Relaxed surfaces of GePb2SnS4 (R3m)

Miller indices refer to the conventional cell with roughly a = 4.1 Å, c = 39.7 Å. A slab's termination, or an adsorbate's site, needn't be the most stable one. Unless it was free, the lattice is the bulk crystal's, which may come from another functional.

A (01-18) slab (4 Ge, 8 Pb, 16 S and 4 Sn atoms), relaxed in r2SCAN with the first 16 atoms held:
32
Lattice="4.0726 0 0 0 16.6977 0 0 0 23.5073" pbc="T T F"
S 2.036 10.275 10.124
S 2.036 2.114 10.252
Pb 0 12.674 10.337
S 2.036 14.647 10.259
Sn 0 0.23 10.391
S 2.036 6.482 10.385
Ge 0 8.582 10.393
Pb 0 4.519 10.469
S 0 8.288 13.038
S 0 0.127 13.166
S 0 12.66 13.173
S 0 4.496 13.299
Ge 2.036 6.596 13.307
Pb 2.036 10.688 13.251
Sn 2.036 14.941 13.305
Pb 2.036 2.532 13.383
Pb 2.036 14.851 7.501
Sn 2.036 2.409 7.569
Pb 2.036 6.642 7.612
S 0 12.25 7.601
S 0 0.018 7.687
S 0 4.174 7.693
Ge 2.036 10.669 7.685
S 0 8.458 7.89
Ge 0 4.67 15.757
S 2.036 6.229 15.795
Pb 0 8.612 15.905
Sn 0 12.858 15.939
Pb 0 0.451 16.043
S 2.036 10.502 15.982
S 2.036 14.648 15.95
S 2.036 2.339 16.091

A (0 1 -1 11) slab (10 Ge, 20 Pb, 40 S and 10 Sn atoms), relaxed in r2SCAN with the first 26 atoms held:
80
Lattice="8.1452 0 0 2.0363 18.9102 0 0 0 27.2864" pbc="T T F"
Pb 4.073 5.929 11.648
Pb 8.145 5.929 11.648
S 2.036 7.89 11.875
S 6.109 7.89 11.875
Sn 4.073 10.123 12.357
Sn 8.145 10.123 12.357
S 2.036 12.006 12.51
S 6.109 12.006 12.51
Pb 4.073 14.349 13.095
Pb 8.145 14.349 13.095
S 2.036 16.302 13.314
S 6.109 16.302 13.314
S 4.073 1.179 13.641
S 8.145 1.179 13.641
Ge 4.073 18.375 13.646
Ge 8.145 18.375 13.646
Pb 2.036 3.517 14.221
Pb 6.109 3.517 14.221
S 4.073 5.478 14.448
S 8.145 5.478 14.448
Sn 2.036 7.711 14.93
Sn 6.109 7.711 14.93
S 4.073 9.594 15.083
S 8.145 9.594 15.083
Pb 2.036 11.937 15.668
Pb 6.109 11.937 15.668
Sn 8.167 15.139 7.541
S 1.872 16.869 7.632
S 6.321 16.874 7.615
Pb 6.145 0 7.87
Pb 2.072 0.129 8.168
S 3.928 2.149 8.481
S 0.232 2.157 8.453
Ge 6.123 4.615 8.644
Ge 2.095 3.805 8.746
S 4.259 6.138 8.877
S 7.963 6.194 8.863
Pb 6.117 8.31 9.116
Pb 2.015 8.45 9.194
S 8.218 10.404 9.672
S 3.984 10.454 9.667
Sn 2.062 12.392 9.843
Sn 6.043 12.574 9.898
S 8.082 14.502 10.268
S 4.088 14.426 10.398
Pb 2.079 16.666 10.511
Pb 6.078 16.676 10.484
S 8.117 18.798 10.756
Ge 4.345 1.84 10.874
Ge 8.189 1.93 10.865
S 6.146 3.66 10.995
S 4.035 18.693 10.992
S 1.984 3.659 11.18
S 8.151 13.801 16.215
S 4.013 13.857 16.429
Ge 6.139 15.955 16.414
Ge 2.28 15.807 16.535
Pb 8.065 0.955 16.614
S 7.985 17.644 16.637
Pb 4.091 0.994 16.668
S 4.095 17.516 16.829
S 6.05 3.033 16.937
S 1.909 2.875 17.026
Sn 4.192 5.159 17.203
Sn 8.145 5.245 17.237
S 6.073 6.937 17.505
S 1.928 7.156 17.522
Pb 8.212 9.341 17.948
Pb 4.05 9.398 17.976
S 2.012 11.157 18.283
S 5.956 11.452 18.352
Ge 8.235 13.714 18.62
Ge 4.497 13.392 18.739
S 6.239 15.192 18.821
S 1.841 15.43 18.887
Pb 8.203 17.565 19.339
S 0.096 0.577 19.563
S 3.847 0.762 19.576
Pb 4.115 17.578 19.581
Sn 1.929 2.423 19.658
